Relaxed structures: Fd-3m C(110) on R-3m Cs2O(0001)

10 cells of C(110) on 6 of Cs2O(0001), with [3-3-2] along [1-210]; the film is strained by +1.1% and −0.9% in the plane and +0.1% along its normal. The learned potential PET-MAD placed the film on the substrate, for up to three pairs of terminations. DFT then relaxed up to 6 Å on each side of the interface, with the rest of the substrate held and the rest of the film rigid, and the same atoms of each slab alone.

The interface (C220Cs36H20O18), relaxed in r2SCAN+rVV10:
294
Lattice="-8.3093 0 0 2.0773 -10.7941 0 0 0 46.08" pbc="T T F"
Cs -6.226 -10.792 7.044
Cs -2.072 -10.792 7.044
Cs -4.149 -7.194 7.044
Cs 0.005 -7.194 7.044
Cs -6.226 -3.596 7.044
Cs -2.072 -3.596 7.044
O -6.233 -8.38 8.595
O -2.079 -8.38 8.595
O -4.156 -4.782 8.595
O -0.001 -4.782 8.595
O -6.233 -1.184 8.595
O -2.079 -1.184 8.595
Cs -4.147 -9.593 10.061
Cs 0.007 -9.593 10.061
Cs -6.225 -5.995 10.061
Cs -2.07 -5.995 10.061
Cs -4.147 -2.397 10.061
Cs 0.007 -2.397 10.061
Cs -6.232 -8.395 13.376
Cs -2.077 -8.395 13.376
Cs -4.155 -4.797 13.376
Cs 0 -4.797 13.376
Cs -6.232 -1.199 13.376
Cs -2.077 -1.199 13.376
O -4.155 -9.595 14.893
O 0 -9.595 14.893
O -6.232 -5.997 14.893
O -2.077 -5.997 14.893
O -4.155 -2.399 14.893
O 0 -2.399 14.893
Cs -4.155 -7.196 16.41
Cs 0 -7.196 16.41
Cs -6.232 -3.598 16.41
Cs -2.077 -3.598 16.41
Cs -4.155 0 16.41
Cs 0 0 16.41
Cs -4.17 -9.598 19.586
Cs -0.004 -9.591 19.601
Cs -6.261 -5.99 19.592
Cs -2.057 -5.992 19.593
Cs -4.146 -2.406 19.588
Cs -0.027 -2.389 19.601
O -4.144 -7.232 20.915
O -6.248 -3.602 20.939
O -4.137 -0.04 20.93
O 2.039 -10.768 20.971
O -0.024 -7.17 20.979
O -2.07 -3.604 20.967
Cs -2.062 -8.484 22.618
Cs -6.272 -8.329 22.628
Cs -4.144 -4.859 22.55
Cs -6.272 -1.189 22.554
Cs -0.007 -4.758 22.706
Cs -2.077 -1.244 22.702
C 0.243 -10.626 25.813
C -1.185 -10.546 25.803
C -5.779 -9.553 25.81
C 1.104 -9.469 25.809
C -3.495 -8.468 25.81
C -4.92 -8.391 25.813
C -1.21 -7.389 25.81
C -2.638 -7.305 25.808
C 1.078 -6.315 25.802
C -0.349 -6.233 25.81
C -6.376 -5.151 25.805
C -4.95 -5.23 25.817
C -2.663 -4.153 25.803
C -4.09 -4.07 25.816
C -0.378 -3.072 25.805
C -1.805 -2.993 25.804
C -6.402 -1.994 25.816
C -7.829 -1.911 25.803
C -4.117 -0.915 25.803
C -5.543 -0.833 25.819
C -3.882 -10.691 26.883
C -5.364 -10.484 26.883
C -1.597 -9.613 26.88
C -3.079 -9.403 26.88
C 0.689 -8.532 26.88
C -0.794 -8.324 26.88
C -5.336 -7.453 26.88
C -6.818 -7.243 26.881
C -3.05 -6.373 26.882
C -4.532 -6.165 26.883
C -0.766 -5.295 26.878
C -2.248 -5.084 26.879
C -6.79 -4.217 26.88
C 0.037 -4.006 26.879
C -4.505 -3.137 26.883
C -5.987 -2.928 26.882
C -2.22 -2.059 26.878
C -3.702 -1.848 26.88
C 0.065 -0.979 26.88
C -1.417 -0.77 26.879
C 0.283 -10.719 28.168
C -1.221 -10.456 28.168
C -5.741 -9.641 28.169
C 1.065 -9.377 28.168
C -3.456 -8.56 28.168
C -4.96 -8.297 28.168
C -1.172 -7.481 28.169
C -2.675 -7.217 28.169
C 1.114 -6.402 28.169
C -0.39 -6.139 28.168
C -4.909 -5.322 28.17
C -6.413 -5.059 28.168
C -2.625 -4.243 28.167
C -4.128 -3.979 28.17
C -0.341 -3.164 28.169
C -1.845 -2.901 28.168
C -6.366 -2.086 28.169
C -7.869 -1.822 28.168
C -4.079 -1.005 28.168
C -5.583 -0.742 28.169
C -3.871 -10.723 29.423
C -5.377 -10.453 29.423
C -1.586 -9.644 29.423
C -3.092 -9.374 29.423
C 0.699 -8.565 29.423
C -0.807 -8.295 29.423
C -5.325 -7.485 29.423
C -6.831 -7.215 29.423
C -3.04 -6.406 29.423
C -4.546 -6.136 29.423
C -0.755 -5.326 29.423
C -2.261 -5.056 29.423
C -6.779 -4.247 29.423
C 0.024 -3.977 29.423
C -4.494 -3.167 29.423
C -6 -2.898 29.423
C -2.209 -2.088 29.423
C -3.715 -1.818 29.423
C 0.076 -1.009 29.423
C -1.43 -0.739 29.423
C 0.284 -10.723 30.683
C -1.222 -10.453 30.683
C -5.741 -9.644 30.683
C 1.063 -9.374 30.683
C -3.455 -8.565 30.683
C -4.962 -8.295 30.683
C -1.171 -7.485 30.683
C -2.676 -7.215 30.683
C 1.115 -6.406 30.683
C -0.391 -6.136 30.683
C -4.91 -5.326 30.683
C -6.416 -5.056 30.683
C -2.625 -4.247 30.683
C -4.131 -3.977 30.683
C -0.34 -3.167 30.683
C -1.846 -2.898 30.683
C -6.364 -2.088 30.683
C -7.87 -1.818 30.683
C -4.079 -1.009 30.683
C -5.585 -0.739 30.683
C -3.871 -10.723 31.943
C -5.377 -10.453 31.943
C -1.586 -9.644 31.943
C -3.092 -9.374 31.943
C 0.699 -8.565 31.943
C -0.807 -8.295 31.943
C -5.325 -7.485 31.943
C -6.831 -7.215 31.943
C -3.04 -6.406 31.943
C -4.546 -6.136 31.943
C -0.755 -5.326 31.943
C -2.261 -5.056 31.943
C -6.779 -4.247 31.943
C 0.024 -3.977 31.943
C -4.494 -3.167 31.943
C -6 -2.898 31.943
C -2.209 -2.088 31.943
C -3.715 -1.818 31.943
C 0.076 -1.009 31.943
C -1.43 -0.739 31.943
C 0.284 -10.723 33.203
C -1.222 -10.453 33.203
C -5.741 -9.644 33.203
C 1.063 -9.374 33.203
C -3.455 -8.565 33.203
C -4.962 -8.295 33.203
C -1.171 -7.485 33.203
C -2.676 -7.215 33.203
C 1.115 -6.406 33.203
C -0.391 -6.136 33.203
C -4.91 -5.326 33.203
C -6.416 -5.056 33.203
C -2.625 -4.247 33.203
C -4.131 -3.977 33.203
C -0.34 -3.167 33.203
C -1.846 -2.898 33.203
C -6.364 -2.088 33.203
C -7.87 -1.818 33.203
C -4.079 -1.009 33.203
C -5.585 -0.739 33.203
C -3.871 -10.723 34.463
C -5.377 -10.453 34.463
C -1.586 -9.644 34.463
C -3.092 -9.374 34.463
C 0.699 -8.565 34.463
C -0.807 -8.295 34.463
C -5.325 -7.485 34.463
C -6.831 -7.215 34.463
C -3.04 -6.406 34.463
C -4.546 -6.136 34.463
C -0.755 -5.326 34.463
C -2.261 -5.056 34.463
C -6.779 -4.247 34.463
C 0.024 -3.977 34.463
C -4.494 -3.167 34.463
C -6 -2.898 34.463
C -2.209 -2.088 34.463
C -3.715 -1.818 34.463
C 0.076 -1.009 34.463
C -1.43 -0.739 34.463
C 0.284 -10.724 35.717
C -1.223 -10.453 35.717
C -5.74 -9.645 35.717
C 1.062 -9.374 35.717
C -3.455 -8.565 35.717
C -4.962 -8.294 35.717
C -1.17 -7.486 35.717
C -2.677 -7.215 35.717
C 1.115 -6.406 35.717
C -0.392 -6.136 35.717
C -4.909 -5.327 35.717
C -6.416 -5.056 35.717
C -2.624 -4.247 35.717
C -4.131 -3.977 35.717
C -0.339 -3.168 35.717
C -1.846 -2.897 35.717
C -6.364 -2.089 35.717
C -7.87 -1.818 35.717
C -4.079 -1.009 35.717
C -5.585 -0.738 35.717
C -3.872 -10.72 36.974
C -5.377 -10.457 36.973
C -1.587 -9.641 36.974
C -3.092 -9.377 36.973
C 0.698 -8.561 36.974
C -0.807 -8.298 36.973
C -5.326 -7.482 36.974
C -6.831 -7.218 36.973
C -3.041 -6.402 36.974
C -4.546 -6.139 36.973
C -0.756 -5.323 36.974
C -2.261 -5.059 36.973
C -6.78 -4.244 36.974
C 0.024 -3.98 36.973
C -4.495 -3.164 36.974
C -6 -2.901 36.973
C -2.21 -2.085 36.974
C -3.715 -1.821 36.973
C 0.075 -1.005 36.974
C -1.43 -0.742 36.973
C 0.28 -10.705 38.202
C -1.218 -10.472 38.202
C -5.744 -9.626 38.202
C 1.067 -9.392 38.202
C -3.459 -8.546 38.202
C -4.958 -8.313 38.202
C -1.174 -7.467 38.202
C -2.673 -7.233 38.202
C 1.111 -6.387 38.202
C -0.387 -6.154 38.202
C -4.913 -5.308 38.202
C -6.412 -5.075 38.202
C -2.628 -4.229 38.202
C -4.127 -3.995 38.202
C -0.343 -3.149 38.202
C -1.842 -2.916 38.202
C -6.368 -2.07 38.202
C -7.866 -1.836 38.202
C -4.082 -0.99 38.202
C -5.581 -0.757 38.202
H -5.487 -10.168 39.113
H -1.476 -9.929 39.114
H -3.202 -9.089 39.113
H 0.809 -8.85 39.114
H -0.917 -8.009 39.113
H -5.216 -7.77 39.114
H -6.941 -6.93 39.113
H -2.931 -6.691 39.114
H -4.656 -5.851 39.113
H -0.646 -5.611 39.114
H -2.371 -4.771 39.113
H -6.67 -4.532 39.114
H -0.086 -3.692 39.113
H -4.385 -3.453 39.114
H -6.11 -2.612 39.113
H -2.1 -2.373 39.114
H -3.825 -1.533 39.113
H 0.185 -1.294 39.114
H -1.54 -0.454 39.113
H -5.839 -0.214 39.114

The strained slab of Fd-3m C(110) alone (C220H20), relaxed in r2SCAN+rVV10:
240
Lattice="-8.3093 0 0 2.0773 -10.7941 0 0 0 26.88" pbc="T T F"
C 0.248 -10.619 6.797
C -1.165 -10.542 6.795
C -5.778 -9.54 6.797
C 1.118 -9.458 6.795
C -3.492 -8.46 6.797
C -4.906 -8.38 6.798
C -1.206 -7.384 6.798
C -2.619 -7.301 6.794
C 1.078 -6.302 6.795
C -0.335 -6.223 6.797
C -4.946 -5.225 6.796
C -6.359 -5.142 6.795
C -4.076 -4.064 6.796
C -2.663 -4.145 6.796
C -0.377 -3.065 6.797
C -1.791 -2.985 6.797
C -6.401 -1.986 6.796
C -7.814 -1.905 6.796
C -4.118 -0.905 6.797
C -5.531 -0.825 6.796
C -3.876 -10.683 7.854
C -5.358 -10.481 7.853
C -1.59 -9.606 7.854
C -3.072 -9.4 7.854
C 0.696 -8.521 7.855
C -0.787 -8.322 7.857
C -5.33 -7.442 7.854
C -6.811 -7.237 7.855
C -3.043 -6.366 7.853
C -4.524 -6.161 7.854
C -0.759 -5.287 7.855
C -2.24 -5.083 7.853
C -6.783 -4.207 7.853
C 0.045 -4.004 7.853
C -4.499 -3.127 7.854
C -5.981 -2.923 7.854
C -2.217 -2.047 7.852
C -3.698 -1.842 7.855
C 0.069 -0.969 7.854
C -1.413 -0.765 7.855
C 0.293 -10.714 9.148
C -1.211 -10.447 9.149
C -5.734 -9.635 9.147
C 1.071 -9.367 9.149
C -3.454 -8.557 9.149
C -4.957 -8.288 9.147
C -1.168 -7.476 9.149
C -2.672 -7.211 9.148
C -0.385 -6.131 9.149
C -4.904 -5.317 9.148
C -6.408 -5.05 9.148
C -2.616 -4.238 9.147
C -4.121 -3.971 9.148
C -0.334 -3.161 9.147
C -1.837 -2.89 9.146
C -6.36 -2.078 9.148
C -7.865 -1.813 9.148
C -4.073 -0.997 9.149
C -5.577 -0.732 9.148
C 1.119 -6.396 9.151
C -3.866 -10.716 10.404
C -5.372 -10.447 10.404
C -1.581 -9.637 10.404
C -3.087 -9.367 10.404
C 0.704 -8.558 10.404
C -0.802 -8.288 10.404
C -5.32 -7.478 10.404
C -6.826 -7.208 10.404
C -3.035 -6.399 10.404
C -4.541 -6.129 10.404
C -0.75 -5.319 10.404
C -2.256 -5.05 10.404
C -6.774 -4.24 10.404
C 0.029 -3.97 10.404
C -4.489 -3.161 10.404
C -5.995 -2.891 10.404
C -2.204 -2.081 10.404
C -3.71 -1.811 10.404
C 0.081 -1.002 10.404
C -1.425 -0.732 10.404
C 0.289 -10.716 11.664
C -1.217 -10.447 11.664
C -5.736 -9.637 11.664
C 1.068 -9.367 11.664
C -3.45 -8.558 11.664
C -4.957 -8.288 11.664
C -1.165 -7.478 11.664
C -2.671 -7.208 11.664
C 1.12 -6.399 11.664
C -0.386 -6.129 11.664
C -4.905 -5.319 11.664
C -6.411 -5.05 11.664
C -2.619 -4.24 11.664
C -4.126 -3.97 11.664
C -0.334 -3.161 11.664
C -1.84 -2.891 11.664
C -6.359 -2.081 11.664
C -7.865 -1.811 11.664
C -4.074 -1.002 11.664
C -5.58 -0.732 11.664
C -3.866 -10.716 12.924
C -5.372 -10.447 12.924
C -1.581 -9.637 12.924
C -3.087 -9.367 12.924
C 0.704 -8.558 12.924
C -0.802 -8.288 12.924
C -5.32 -7.478 12.924
C -6.826 -7.208 12.924
C -3.035 -6.399 12.924
C -4.541 -6.129 12.924
C -0.75 -5.319 12.924
C -2.256 -5.05 12.924
C -6.774 -4.24 12.924
C 0.029 -3.97 12.924
C -4.489 -3.161 12.924
C -5.995 -2.891 12.924
C -2.204 -2.081 12.924
C -3.71 -1.811 12.924
C 0.081 -1.002 12.924
C -1.425 -0.732 12.924
C 0.289 -10.716 14.184
C -1.217 -10.447 14.184
C -5.736 -9.637 14.184
C 1.068 -9.367 14.184
C -3.45 -8.558 14.184
C -4.957 -8.288 14.184
C -1.165 -7.478 14.184
C -2.671 -7.208 14.184
C 1.12 -6.399 14.184
C -0.386 -6.129 14.184
C -4.905 -5.319 14.184
C -6.411 -5.05 14.184
C -2.619 -4.24 14.184
C -4.126 -3.97 14.184
C -0.334 -3.161 14.184
C -1.84 -2.891 14.184
C -6.359 -2.081 14.184
C -7.865 -1.811 14.184
C -4.074 -1.002 14.184
C -5.58 -0.732 14.184
C -3.866 -10.716 15.444
C -5.372 -10.447 15.444
C -1.581 -9.637 15.444
C -3.087 -9.367 15.444
C 0.704 -8.558 15.444
C -0.802 -8.288 15.444
C -5.32 -7.478 15.444
C -6.826 -7.208 15.444
C -3.035 -6.399 15.444
C -4.541 -6.129 15.444
C -0.75 -5.319 15.444
C -2.256 -5.05 15.444
C -6.774 -4.24 15.444
C 0.029 -3.97 15.444
C -4.489 -3.161 15.444
C -5.995 -2.891 15.444
C -2.204 -2.081 15.444
C -3.71 -1.811 15.444
C 0.081 -1.002 15.444
C -1.425 -0.732 15.444
C 0.289 -10.717 16.698
C -1.218 -10.446 16.698
C -5.735 -9.638 16.698
C 1.067 -9.367 16.698
C -3.45 -8.558 16.698
C -4.957 -8.287 16.698
C -1.165 -7.479 16.698
C -2.672 -7.208 16.698
C 1.12 -6.399 16.698
C -0.387 -6.129 16.698
C -4.904 -5.32 16.698
C -6.411 -5.049 16.698
C -2.619 -4.241 16.698
C -4.126 -3.97 16.698
C -0.334 -3.161 16.698
C -1.841 -2.89 16.698
C -6.358 -2.082 16.698
C -7.865 -1.811 16.698
C -4.073 -1.002 16.698
C -5.58 -0.732 16.698
C -3.867 -10.713 17.954
C -5.371 -10.45 17.954
C -1.582 -9.634 17.954
C -3.087 -9.37 17.954
C 0.703 -8.554 17.954
C -0.801 -8.291 17.954
C -5.321 -7.475 17.954
C -6.826 -7.212 17.954
C -3.036 -6.396 17.954
C -4.541 -6.132 17.954
C -0.751 -5.316 17.954
C -2.256 -5.053 17.954
C -6.775 -4.237 17.954
C 0.03 -3.973 17.954
C -4.49 -3.157 17.954
C -5.995 -2.894 17.954
C -2.205 -2.078 17.954
C -3.71 -1.814 17.954
C 0.08 -0.999 17.954
C -1.425 -0.735 17.954
C 0.285 -10.698 19.183
C -1.213 -10.465 19.183
C -5.739 -9.619 19.183
C 1.072 -9.386 19.183
C -3.454 -8.539 19.183
C -4.952 -8.306 19.183
C -1.169 -7.46 19.183
C -2.667 -7.227 19.183
C 1.116 -6.38 19.183
C -0.382 -6.147 19.183
C -4.908 -5.301 19.183
C -6.407 -5.068 19.183
C -2.623 -4.222 19.183
C -4.122 -3.988 19.183
C -0.338 -3.142 19.183
C -1.836 -2.909 19.183
C -6.362 -2.063 19.183
C -7.861 -1.83 19.183
C -4.077 -0.984 19.183
C -5.576 -0.75 19.183
H -5.482 -10.161 20.093
H -1.471 -9.922 20.094
H -3.197 -9.082 20.093
H 0.814 -8.843 20.094
H -0.912 -8.003 20.093
H -5.211 -7.763 20.094
H -6.936 -6.923 20.093
H -2.926 -6.684 20.094
H -4.651 -5.844 20.093
H -0.64 -5.605 20.094
H -2.366 -4.764 20.093
H -6.665 -4.525 20.094
H -0.081 -3.685 20.093
H -4.38 -3.446 20.094
H -6.105 -2.606 20.093
H -2.095 -2.366 20.094
H -3.82 -1.526 20.093
H 0.19 -1.287 20.094
H -1.535 -0.447 20.093
H -5.834 -0.207 20.094
